Relaxed structures: Fd-3m YNi2(100) on P4132 Mo3Al2C(100)

2 cells of YNi2(100) on 1 of Mo3Al2C(100), with [010] along [010]; the film is strained by −3.6% and −3.6% in the plane and +3.7% along its normal. The learned potential PET-MAD placed the film on the substrate, for up to three pairs of terminations. DFT then relaxed up to 6 Å on each side of the interface, with the rest of the substrate held and the rest of the film rigid, and the same atoms of each slab alone.

The interface (14 Al, 7 C, 21 Mo, 28 Ni and 14 Y atoms), relaxed in r2SCAN+rVV10:
84
Lattice="6.8465 0 0 0 6.8465 0 0 0 38.4" pbc="T T F"
Al 5.692 1.255 6.964
Mo 3.247 2.55 7
C 4.316 4.152 7.3
Al 0.597 3.223 7.559
Mo 1.369 0.498 7.687
Mo 5.711 5.453 7.916
Mo 2.709 4.857 8.505
Al 3.886 0.49 8.615
C 0.84 5.828 8.845
Mo 4.859 3.079 9.15
Al 2.159 2.248 9.467
Mo 6.521 0.754 9.628
Mo 0.316 4.384 10.212
Al 4.653 5.634 10.353
C 6.094 2.552 10.723
Mo 2.025 6.55 10.742
Al 2.97 3.92 11.147
Mo 4.305 1.396 11.316
Mo 0.875 2.063 11.929
Al 6.389 6.389 12.047
C 2.567 0.856 12.446
Mo 5.467 3.755 12.446
Al 1.247 4.674 12.867
Mo 3.781 6.02 12.978
Mo 3.087 2.573 13.644
Al 5.645 1.25 13.781
C 4.255 4.325 14.123
Mo 1.414 0.28 14.173
Al 0.537 2.911 14.6
Mo 6 5.46 14.716
Al 3.899 0.481 15.44
Mo 2.575 4.811 15.382
Mo 4.874 3.1 15.727
C 0.794 5.957 15.911
Mo 6.572 0.902 16.428
Al 2.239 2.333 16.476
Mo 0.297 4.172 17.04
Al 4.711 5.576 17.271
Mo 2.127 6.617 17.338
C 5.848 2.606 17.563
Mo 4.254 1.399 17.903
Al 2.717 4.284 18.793
Ni 5.227 3.773 19.024
Y 0.633 1.981 19.263
Ni 0.559 5.328 19.273
Ni 2.332 0.045 19.698
Ni 3.47 2.202 19.865
Y 4.863 6.303 20.2
Ni 5.503 1.891 21.335
Ni 0.417 0.16 21.37
Ni 3.94 3.829 21.364
Ni 2.201 5.332 21.38
Y 6.665 4.243 21.773
Y 2.829 1.217 22.184
Ni 5.533 0.216 23.135
Ni 0.395 1.936 23.184
Ni 2.177 3.686 23.222
Ni 3.886 5.427 23.168
Y 4.763 2.881 23.971
Y 1.207 6.159 23.983
Ni 3.843 0.249 25.002
Ni 2.13 1.961 25
Ni 0.42 3.673 25.002
Ni 5.554 5.385 25
Y 6.41 1.105 25.922
Y 2.986 4.528 25.922
Ni 2.13 0.246 26.831
Ni 3.844 1.961 26.832
Ni 5.553 3.669 26.831
Ni 0.421 5.384 26.832
Y 1.276 2.816 27.718
Y 4.699 6.24 27.718
Ni 0.426 0.24 28.695
Ni 5.546 1.969 28.696
Ni 3.849 3.663 28.695
Ni 2.122 5.392 28.696
Y 2.988 1.107 29.531
Y 6.411 4.53 29.531
Ni 5.546 0.24 30.429
Ni 0.431 1.968 30.423
Ni 2.123 3.664 30.429
Ni 3.854 5.391 30.423
Y 4.701 2.821 31.541
Y 1.278 6.244 31.541

The strained slab of Fd-3m YNi2(100) alone (28 Ni and 14 Y atoms), relaxed in r2SCAN+rVV10:
42
Lattice="6.8465 0 0 0 6.8465 0 0 0 25.6" pbc="T T F"
Ni 2.111 0.228 6.866
Ni 3.854 1.972 6.866
Ni 5.533 3.652 6.866
Ni 0.431 5.395 6.866
Y 1.269 2.81 6.989
Y 4.695 6.236 6.987
Ni 0.387 0.272 8.512
Ni 5.577 1.928 8.512
Ni 3.81 3.695 8.512
Ni 2.154 5.351 8.512
Y 2.983 1.099 9.268
Y 6.405 4.524 9.268
Ni 5.552 0.246 10.324
Ni 0.412 1.953 10.324
Ni 2.128 3.67 10.324
Ni 3.835 5.376 10.324
Y 4.694 2.811 11.194
Y 1.271 6.234 11.194
Ni 3.838 0.244 12.157
Ni 2.126 1.956 12.154
Ni 0.415 3.667 12.157
Ni 5.549 5.379 12.154
Y 6.405 1.099 13.076
Y 2.982 4.522 13.076
Ni 2.126 0.24 13.986
Ni 3.84 1.955 13.986
Ni 5.549 3.663 13.986
Ni 0.416 5.378 13.986
Y 1.271 2.811 14.873
Y 4.695 6.234 14.873
Ni 0.422 0.234 15.85
Ni 3.845 3.658 15.85
Ni 5.541 1.963 15.851
Ni 2.118 5.386 15.851
Y 2.983 1.101 16.685
Y 6.407 4.525 16.685
Ni 5.541 0.235 17.584
Ni 0.427 1.962 17.578
Ni 2.118 3.658 17.584
Ni 3.85 5.385 17.578
Y 4.696 2.815 18.695
Y 1.273 6.239 18.695

The interface (14 Al, 7 C, 21 Mo, 28 Ni and 14 Y atoms), relaxed in r2SCAN+rVV10:
84
Lattice="6.8465 0 0 0 6.8465 0 0 0 38.4" pbc="T T F"
Al 2.289 1.862 7.117
Mo 6.739 0.859 7.459
Al 4.651 5.839 7.807
Mo 0.247 4.286 7.952
C 5.948 2.663 8.219
Al 2.976 3.885 8.607
Mo 1.985 6.47 8.6
Mo 4.394 1.456 8.927
Mo 0.742 2.014 9.597
Al 6.348 6.327 9.697
C 2.567 0.933 10.041
Mo 5.465 3.733 10.076
Al 1.282 4.637 10.468
Mo 3.78 6.05 10.633
Mo 3.1 2.554 11.249
Al 5.604 1.244 11.401
Mo 1.384 0.321 11.78
C 4.258 4.28 11.758
Al 0.454 2.965 12.194
Mo 5.954 5.47 12.339
Mo 2.567 4.803 12.958
Al 3.881 0.457 13.083
Mo 4.803 3.109 13.526
C 0.848 5.994 13.523
Al 2.157 2.187 13.888
Mo 6.528 0.918 14.036
Mo 0.332 4.204 14.654
Al 4.644 5.631 14.81
Mo 1.983 6.532 15.249
C 5.987 2.442 15.334
Al 2.924 3.942 15.57
Mo 4.042 1.451 15.653
Al 6.43 6.26 16.446
Mo 1.043 2.037 16.471
Mo 5.472 3.771 16.838
C 2.669 0.858 17.172
Al 1.28 4.547 17.441
Mo 3.694 5.901 17.437
Al 5.436 1.226 17.781
Mo 3.393 3.003 18.051
Mo 1.095 0.254 18.458
C 4.691 4.47 18.86
Ni 6.657 4.675 19.247
Ni 3.31 0.998 19.374
Ni 1.41 2.699 19.352
Ni 5.215 6.378 19.433
Y 2.559 5.198 20.147
Y 5.781 2.288 20.22
Ni 1.57 1.068 21.127
Ni 3.25 2.785 21.22
Ni 5.026 4.613 21.223
Ni 6.825 6.268 21.202
Y 4.214 0.286 22.002
Y 0.765 3.724 22.119
Ni 6.767 1.137 23.003
Ni 5.041 2.849 23.033
Ni 3.333 4.554 23.041
Ni 1.654 6.272 23.022
Y 2.491 1.965 23.906
Y 5.892 5.438 23.912
Ni 5.052 1.134 24.876
Ni 6.763 2.845 24.874
Ni 1.629 4.557 24.876
Ni 3.34 6.269 24.874
Y 0.772 0.279 25.796
Y 4.196 3.702 25.796
Ni 3.339 1.138 26.705
Ni 1.63 2.846 26.706
Ni 6.762 4.561 26.705
Ni 5.053 6.269 26.706
Y 5.908 1.99 27.592
Y 2.485 5.414 27.592
Ni 1.635 1.143 28.569
Ni 3.332 2.838 28.57
Ni 5.058 4.567 28.569
Ni 6.755 6.261 28.57
Y 4.197 0.277 29.404
Y 0.774 3.7 29.404
Ni 6.755 1.143 30.303
Ni 5.063 2.839 30.297
Ni 3.332 4.566 30.303
Ni 1.64 6.262 30.297
Y 2.487 1.986 31.415
Y 5.91 5.409 31.415

The interface (14 Al, 7 C, 21 Mo, 28 Ni and 14 Y atoms), relaxed in r2SCAN+rVV10:
84
Lattice="6.8465 0 0 0 6.8465 0 0 0 38.4" pbc="T T F"
C 4.33 4.23 6.939
Mo 1.5 0.388 7.149
Al 0.253 2.833 7.127
Mo 5.888 5.295 7.4
Mo 2.732 4.867 7.9
Al 4.029 0.559 7.963
C 0.856 5.922 8.43
Mo 4.791 3.133 8.699
Al 2.182 2.234 8.839
Mo 6.521 0.841 9.007
Mo 0.34 4.337 9.65
Al 4.65 5.667 9.793
C 6.063 2.545 10.229
Mo 2.036 6.544 10.18
Al 2.956 3.916 10.582
Mo 4.283 1.361 10.77
Mo 0.88 2.046 11.375
Al 6.393 6.389 11.502
C 2.566 0.843 11.903
Mo 5.467 3.761 11.883
Al 1.254 4.678 12.288
Mo 3.755 5.991 12.414
Mo 3.107 2.607 13.06
Al 5.616 1.258 13.21
Mo 1.448 0.319 13.644
C 4.288 4.322 13.66
Al 0.478 2.962 13.979
Mo 6.067 5.46 14.164
Mo 2.472 4.764 14.758
Al 3.982 0.382 14.961
Mo 4.809 3.181 15.371
C 0.77 6.007 15.424
Al 2.268 2.173 15.601
Mo 6.543 1.007 15.786
Mo 0.306 4.113 16.496
Mo 2.12 6.589 16.833
Al 4.889 5.727 16.998
C 5.881 2.543 17.142
Al 2.834 3.864 17.425
Mo 4.199 1.38 17.504
Mo 0.949 1.832 17.861
Al 0.589 5.989 19.032
Ni 3.133 5.56 19.129
Y 5.302 3.756 19.242
Ni 5.191 0.105 19.402
Ni 1.535 3.759 19.482
Ni 6.828 1.658 19.884
Y 2.656 1.179 20.319
Ni 1.742 5.446 21.304
Ni 3.341 3.622 21.351
Ni 6.843 0.076 21.48
Ni 5.04 1.873 21.462
Y 4.439 5.96 21.924
Y 0.633 3.033 22.051
Ni 1.72 0.226 23.196
Ni 3.322 1.917 23.196
Ni 5.061 3.614 23.238
Ni 0.002 5.356 23.315
Y 5.934 1.041 24.011
Y 2.553 4.517 24.032
Ni 3.376 0.2 25.045
Ni 1.665 1.912 25.048
Ni 6.799 3.624 25.045
Ni 5.088 5.335 25.048
Y 4.232 2.767 25.967
Y 0.809 6.19 25.967
Ni 5.09 0.2 26.877
Ni 6.799 1.908 26.877
Ni 1.666 3.623 26.877
Ni 3.376 5.331 26.877
Y 2.521 1.056 27.764
Y 5.945 4.479 27.764
Ni 6.791 0.208 28.742
Ni 5.095 1.902 28.741
Ni 3.368 3.631 28.742
Ni 1.672 5.326 28.741
Y 0.81 2.769 29.576
Y 4.233 6.192 29.576
Ni 1.677 0.207 30.468
Ni 3.368 1.903 30.475
Ni 5.1 3.63 30.468
Ni 6.791 5.326 30.475
Y 5.946 1.06 31.586
Y 2.523 4.483 31.586
